Relaxed structures from a DFT study of Co(iPr-amd) adsorbed on Co(0001)

They can include metastable forms and reference structures, such as a clean host or a free molecule. Learned potentials proposed many of the starting structures, and made any amorphous part.

A slab (C8Co101H17N2, net moment 166 μB), relaxed in rev-vdW-DF2 with the first 50 atoms held:
128
Lattice="12.3913 0 0 -6.1956 10.7311 0 0 0 25" pbc="T T F"
Co 0 1.431 6
Co 2.478 1.431 6
Co 4.956 1.431 6
Co 7.435 1.431 6
Co 9.913 1.431 6
Co -1.239 3.577 6
Co 1.239 3.577 6
Co 3.717 3.577 6
Co 6.196 3.577 6
Co 8.674 3.577 6
Co -2.478 5.723 6
Co 0 5.723 6
Co 2.478 5.723 6
Co 4.957 5.723 6
Co 7.435 5.723 6
Co -3.717 7.87 6
Co -1.239 7.87 6
Co 1.239 7.87 6
Co 3.717 7.87 6
Co 6.196 7.87 6
Co -4.957 10.016 6
Co -2.478 10.016 6
Co 0 10.016 6
Co 2.478 10.016 6
Co 4.957 10.016 6
Co 1.239 0.715 8.001
Co 3.717 0.715 8.001
Co 6.196 0.715 8.001
Co 8.674 0.715 8.001
Co 11.152 0.715 8.001
Co 0 2.862 8.001
Co 2.478 2.862 8.001
Co 4.957 2.862 8.001
Co 7.435 2.862 8.001
Co 9.913 2.862 8.001
Co -1.239 5.008 8.001
Co 1.239 5.008 8.001
Co 3.717 5.008 8.001
Co 6.196 5.008 8.001
Co 8.674 5.008 8.001
Co -2.478 7.154 8.001
Co 0 7.154 8.001
Co 2.478 7.154 8.001
Co 4.957 7.154 8.001
Co 7.435 7.154 8.001
Co -3.717 9.3 8.001
Co -1.239 9.3 8.001
Co 1.239 9.3 8.001
Co 3.717 9.3 8.001
Co 6.196 9.3 8.001
Co -0.001 1.436 10.039
Co 4.96 1.427 10.035
Co 7.426 1.415 10.018
Co 9.911 1.434 10.041
Co -1.23 3.582 10.04
Co 1.248 3.581 10.041
Co 8.694 3.598 9.994
Co -2.483 5.731 10.048
Co -0.008 5.729 10.04
Co 2.478 5.726 10.028
Co -3.722 7.858 10.043
Co -1.242 7.872 10.049
Co 1.232 7.876 10.04
Co 3.718 7.871 10.034
Co 6.203 7.873 10.031
Co -4.952 10.021 10.036
Co -2.482 10.004 10.033
Co 2.479 10.017 10.046
Co 4.957 10.02 10.041
Co 2.48 1.454 10.052
Co 3.709 3.595 10.058
Co 6.176 3.585 10.074
Co 4.974 5.709 10.071
Co 7.409 5.7 10.082
Co -0.004 10.02 10.055
Co 3.696 0.64 11.947
Co 7.549 2.845 11.902
Co 1.233 0.72 11.972
Co 6.222 0.731 12.026
Co 8.682 0.714 11.999
Co 11.153 0.722 11.984
Co 4.883 2.748 12.037
Co 0.017 2.867 11.978
Co 9.943 2.865 11.978
Co -1.239 5.01 11.986
Co 1.222 5.031 11.961
Co 8.676 5.005 11.991
Co 3.708 5.085 12.039
Co 7.426 7.149 11.979
Co -2.486 7.153 11.992
Co -0.003 7.164 11.988
Co 2.473 7.175 11.965
Co 4.957 7.192 11.958
Co -3.733 9.28 11.982
Co -1.234 9.299 11.991
Co 1.235 9.309 11.993
Co 3.716 9.313 11.983
Co 6.198 9.314 11.97
Co 2.47 2.889 12.072
Co 6.164 4.997 12.229
N 3.694 3.085 13.617
Co 6.395 3.052 13.731
C 3.988 4.465 13.948
N 5.411 4.708 14.109
H 3.582 1.088 14.166
H 6.589 7.387 14.387
H 1.998 4.89 14.638
C 3.539 2.058 14.709
H 1.37 2.174 14.677
H 4.833 7.372 14.67
H 8.004 5.389 14.791
C 3.03 5.154 14.906
H 3.118 6.246 14.858
C 5.8 7.041 15.079
H 5.663 1.819 15.215
C 5.883 5.527 15.265
C 2.182 2.097 15.416
C 7.315 5.123 15.61
C 4.688 2.056 15.712
H 7.405 4.036 15.798
H 2.044 1.16 15.978
H 3.2 4.843 15.955
H 5.954 7.551 16.044
H 2.095 2.933 16.124
H 5.238 5.252 16.12
H 4.775 3.001 16.267
H 4.543 1.246 16.442
H 7.648 5.644 16.521

A slab (C8Co101H17N2, net moment 167 μB), relaxed in rev-vdW-DF2 with the first 50 atoms held:
128
Lattice="12.3913 0 0 -6.1956 10.7311 0 0 0 25" pbc="T T F"
Co 0 1.431 6
Co 2.478 1.431 6
Co 4.956 1.431 6
Co 7.435 1.431 6
Co 9.913 1.431 6
Co -1.239 3.577 6
Co 1.239 3.577 6
Co 3.717 3.577 6
Co 6.196 3.577 6
Co 8.674 3.577 6
Co -2.478 5.723 6
Co 0 5.723 6
Co 2.478 5.723 6
Co 4.957 5.723 6
Co 7.435 5.723 6
Co -3.717 7.87 6
Co -1.239 7.87 6
Co 1.239 7.87 6
Co 3.717 7.87 6
Co 6.196 7.87 6
Co -4.957 10.016 6
Co -2.478 10.016 6
Co 0 10.016 6
Co 2.478 10.016 6
Co 4.957 10.016 6
Co 1.239 0.715 8.001
Co 3.717 0.715 8.001
Co 6.196 0.715 8.001
Co 8.674 0.715 8.001
Co 11.152 0.715 8.001
Co 0 2.862 8.001
Co 2.478 2.862 8.001
Co 4.957 2.862 8.001
Co 7.435 2.862 8.001
Co 9.913 2.862 8.001
Co -1.239 5.008 8.001
Co 1.239 5.008 8.001
Co 3.717 5.008 8.001
Co 6.196 5.008 8.001
Co 8.674 5.008 8.001
Co -2.478 7.154 8.001
Co 0 7.154 8.001
Co 2.478 7.154 8.001
Co 4.957 7.154 8.001
Co 7.435 7.154 8.001
Co -3.717 9.3 8.001
Co -1.239 9.3 8.001
Co 1.239 9.3 8.001
Co 3.717 9.3 8.001
Co 6.196 9.3 8.001
Co 9.916 1.428 10.046
Co -1.249 3.568 10.05
Co 1.224 3.577 10.035
Co 3.701 3.586 9.988
Co 6.213 3.572 10.028
Co -2.485 5.711 10.047
Co -0.01 5.722 10.044
Co 2.47 5.73 10.039
Co 4.959 5.727 10.034
Co 7.436 5.722 10.041
Co -3.718 7.866 10.025
Co -1.246 7.864 10.038
Co 1.235 7.869 10.045
Co 3.716 7.872 10.044
Co 6.198 7.874 10.036
Co 0 10.004 10.017
Co 2.477 10.017 10.043
Co 4.954 10.019 10.044
Co 0.019 1.421 10.065
Co 2.486 1.42 10.1
Co 4.944 1.418 10.061
Co 7.431 1.437 10.053
Co 8.665 3.567 10.065
Co -4.958 10.041 10.06
Co -2.472 10.036 10.059
Co 2.47 2.932 11.949
Co 4.921 2.96 11.921
Co -3.715 9.247 11.93
Co 6.226 0.658 12.002
Co 8.678 0.714 11.992
Co 11.167 0.72 11.988
Co -0.007 2.866 11.987
Co 9.896 2.851 11.998
Co -1.248 4.998 11.993
Co 1.225 5.023 11.978
Co 6.2 5.02 11.978
Co 8.66 4.988 11.995
Co 3.71 5.051 11.962
Co -2.477 7.128 11.974
Co -0.004 7.15 11.987
Co 7.426 7.139 11.972
Co 2.474 7.165 11.989
Co 4.959 7.163 11.981
Co -1.215 9.281 11.964
Co 1.25 9.293 11.984
Co 3.716 9.305 11.986
Co 6.184 9.304 11.97
Co 7.387 2.832 12.075
Co 1.285 0.734 12.152
Co 3.717 0.691 12.173
Co 5.321 1.822 13.73
N 2.505 0.588 13.804
H -3.683 9.199 13.811
H 4.559 4.863 14.601
C -3.748 10.021 14.578
C 2.616 1.68 14.7
H 6.465 9.975 14.665
N 3.801 2.188 14.918
H 2.811 4.769 14.897
H -1.599 9.955 14.923
H 0.488 1.703 14.987
H 1.281 3.256 15.328
C -5.062 9.764 15.315
C 1.382 2.164 15.418
C 3.797 4.646 15.368
C -2.537 9.808 15.482
H 7.285 8.701 15.6
H 6.165 3.235 15.703
C 4.001 3.243 15.94
H -2.549 8.777 15.866
H 3.893 5.396 16.168
H -5.15 10.361 16.234
H -2.544 10.493 16.344
H 1.43 1.925 16.495
C 5.415 3.079 16.5
H 3.278 3.079 16.758
H 5.564 2.078 16.93
H 5.608 3.828 17.281

A slab (C8Co101H17N2, net moment 166.9 μB), relaxed in rev-vdW-DF2 with the first 50 atoms held:
128
Lattice="12.3913 0 0 -6.1956 10.7311 0 0 0 25" pbc="T T F"
Co 0 1.431 6
Co 2.478 1.431 6
Co 4.956 1.431 6
Co 7.435 1.431 6
Co 9.913 1.431 6
Co -1.239 3.577 6
Co 1.239 3.577 6
Co 3.717 3.577 6
Co 6.196 3.577 6
Co 8.674 3.577 6
Co -2.478 5.723 6
Co 0 5.723 6
Co 2.478 5.723 6
Co 4.957 5.723 6
Co 7.435 5.723 6
Co -3.717 7.87 6
Co -1.239 7.87 6
Co 1.239 7.87 6
Co 3.717 7.87 6
Co 6.196 7.87 6
Co -4.957 10.016 6
Co -2.478 10.016 6
Co 0 10.016 6
Co 2.478 10.016 6
Co 4.957 10.016 6
Co 1.239 0.715 8.001
Co 3.717 0.715 8.001
Co 6.196 0.715 8.001
Co 8.674 0.715 8.001
Co 11.152 0.715 8.001
Co 0 2.862 8.001
Co 2.478 2.862 8.001
Co 4.957 2.862 8.001
Co 7.435 2.862 8.001
Co 9.913 2.862 8.001
Co -1.239 5.008 8.001
Co 1.239 5.008 8.001
Co 3.717 5.008 8.001
Co 6.196 5.008 8.001
Co 8.674 5.008 8.001
Co -2.478 7.154 8.001
Co 0 7.154 8.001
Co 2.478 7.154 8.001
Co 4.957 7.154 8.001
Co 7.435 7.154 8.001
Co -3.717 9.3 8.001
Co -1.239 9.3 8.001
Co 1.239 9.3 8.001
Co 3.717 9.3 8.001
Co 6.196 9.3 8.001
Co 0 1.427 10.036
Co 2.479 1.432 10.043
Co 4.95 1.43 10.046
Co 9.908 1.431 10.041
Co -1.239 3.574 10.033
Co 1.24 3.578 10.043
Co 3.717 3.578 10.043
Co 8.659 3.565 10.028
Co -2.466 5.733 9.989
Co 0.007 5.727 10.039
Co 2.477 5.728 10.044
Co 4.944 5.73 10.017
Co -1.235 7.883 10.036
Co 1.241 7.879 10.044
Co 3.713 7.879 10.038
Co -0.006 10.029 10.05
Co 2.468 10.028 10.047
Co 4.95 10.019 10.025
Co 7.427 1.444 10.065
Co 6.201 3.577 10.053
Co 7.426 5.741 10.061
Co -3.734 7.869 10.098
Co 6.208 7.854 10.058
Co -4.937 10.004 10.059
Co -2.5 10.005 10.064
Co 8.77 4.989 11.922
Co -2.419 7.127 11.946
Co 6.144 9.324 11.929
Co 1.244 0.724 11.969
Co 3.708 0.701 11.989
Co 6.19 0.735 11.999
Co 8.658 0.738 11.995
Co 11.138 0.731 11.97
Co 0.002 2.855 11.98
Co 2.479 2.862 11.987
Co 4.95 2.858 11.993
Co 9.917 2.853 11.977
Co -1.204 4.993 11.962
Co 1.245 5.007 11.989
Co 3.701 5.002 11.984
Co 6.125 5.01 12.001
Co 4.923 7.142 11.965
Co 0.015 7.16 11.978
Co 2.472 7.16 11.987
Co -1.236 9.306 11.988
Co 1.229 9.313 11.994
Co 3.69 9.312 11.974
Co 7.426 2.917 12.075
Co 7.409 7.167 12.174
Co -3.726 9.252 12.15
Co 7.583 5.218 13.73
N -4.458 8.273 13.8
H 6.095 9.329 13.812
H -1.797 4.346 14.597
C 6.84 8.975 14.577
H 1.697 0.152 14.659
C -3.568 7.629 14.695
H -0.996 5.904 14.89
N 8.667 6.349 14.914
H 5.708 7.147 14.928
H -2.477 9.457 14.979
H -1.534 7.99 15.322
C -5.112 10.241 15.312
C -1.599 5.114 15.363
C -2.528 8.453 15.412
C 6.053 8.034 15.485
H 0.187 0.081 15.599
H 8.38 3.781 15.703
C -2.913 5.646 15.937
H 5.168 8.561 15.871
H -0.998 4.654 16.163
H -4.548 10.018 16.229
H 6.652 7.698 16.345
C 8.625 4.509 16.499
H -2.759 8.534 16.489
H -2.689 6.354 16.753
H 7.686 4.886 16.93
H 9.176 3.965 17.28

A slab (C8Co101H17N2, net moment 167 μB), relaxed in rev-vdW-DF2 with the first 50 atoms held:
128
Lattice="12.3913 0 0 -6.1956 10.7311 0 0 0 25" pbc="T T F"
Co 0 1.431 6
Co 2.478 1.431 6
Co 4.956 1.431 6
Co 7.435 1.431 6
Co 9.913 1.431 6
Co -1.239 3.577 6
Co 1.239 3.577 6
Co 3.717 3.577 6
Co 6.196 3.577 6
Co 8.674 3.577 6
Co -2.478 5.723 6
Co 0 5.723 6
Co 2.478 5.723 6
Co 4.957 5.723 6
Co 7.435 5.723 6
Co -3.717 7.87 6
Co -1.239 7.87 6
Co 1.239 7.87 6
Co 3.717 7.87 6
Co 6.196 7.87 6
Co -4.957 10.016 6
Co -2.478 10.016 6
Co 0 10.016 6
Co 2.478 10.016 6
Co 4.957 10.016 6
Co 1.239 0.715 8.001
Co 3.717 0.715 8.001
Co 6.196 0.715 8.001
Co 8.674 0.715 8.001
Co 11.152 0.715 8.001
Co 0 2.862 8.001
Co 2.478 2.862 8.001
Co 4.957 2.862 8.001
Co 7.435 2.862 8.001
Co 9.913 2.862 8.001
Co -1.239 5.008 8.001
Co 1.239 5.008 8.001
Co 3.717 5.008 8.001
Co 6.196 5.008 8.001
Co 8.674 5.008 8.001
Co -2.478 7.154 8.001
Co 0 7.154 8.001
Co 2.478 7.154 8.001
Co 4.957 7.154 8.001
Co 7.435 7.154 8.001
Co -3.717 9.3 8.001
Co -1.239 9.3 8.001
Co 1.239 9.3 8.001
Co 3.717 9.3 8.001
Co 6.196 9.3 8.001
Co 2.481 1.433 10.025
Co 4.963 1.442 10.046
Co 7.438 1.444 10.049
Co -1.243 3.578 10.044
Co 1.237 3.574 10.036
Co 3.719 3.576 10.041
Co 8.678 3.577 10.045
Co -2.48 5.724 10.043
Co -0.003 5.723 10.045
Co 2.475 5.72 10.032
Co 4.969 5.711 10.026
Co -3.708 7.875 10.019
Co -1.24 7.873 10.046
Co 1.229 7.873 10.04
Co 3.701 7.879 9.987
Co -2.477 10.024 10.039
Co -0.004 10.024 10.045
Co 2.471 10.028 10.036
Co -0.022 1.419 10.059
Co 9.932 1.42 10.063
Co 6.2 3.59 10.063
Co 7.428 5.724 10.053
Co 6.201 7.886 10.062
Co -4.971 10.001 10.059
Co 4.969 10.015 10.098
Co 1.286 0.741 11.932
Co 4.854 7.136 11.92
Co 3.653 9.268 11.949
Co 3.741 0.727 11.974
Co 6.2 0.728 11.992
Co 8.666 0.72 11.984
Co 9.917 2.847 11.987
Co -0.008 2.871 11.97
Co 2.487 2.877 11.972
Co 4.967 2.884 11.994
Co 7.435 2.882 11.998
Co -1.244 5.007 11.987
Co 1.234 5.003 11.984
Co 3.707 5 11.975
Co 8.677 5.006 11.992
Co -2.467 7.148 11.984
Co 2.437 7.139 11.963
Co -0.009 7.153 11.994
Co 7.497 7.157 12.008
Co -3.689 9.29 11.965
Co -1.237 9.306 11.988
Co 1.22 9.303 11.982
Co 11.161 0.668 12.145
Co 6.198 5.063 12.068
Co 6.216 9.313 12.173
Co 6.031 7.374 13.736
H 1.303 0.787 13.819
N 5.692 10.412 13.797
C 0.585 0.374 14.582
H 3.382 6.225 14.628
H -0.491 2.263 14.748
C 4.777 9.776 14.674
H -4.428 9.295 14.841
H 9.904 0.892 14.915
N 4.936 8.5 14.925
H 2.695 10.175 15.044
C 3.68 10.6 15.302
C 0.12 1.594 15.375
C -4.782 10.152 15.438
H 4.884 5.843 15.515
C 3.906 6.356 15.587
H 1.004 2.158 15.71
H -3.901 10.686 15.824
C 4.082 7.83 15.934
H 3.086 8.304 15.941
H -0.456 1.313 16.27
H -5.354 9.77 16.297
H 3.324 5.85 16.371
H 3.756 10.617 16.401
H 5.721 7.506 17.32
C 4.733 7.99 17.312
H 4.868 9.047 17.584
H 4.109 7.514 18.082
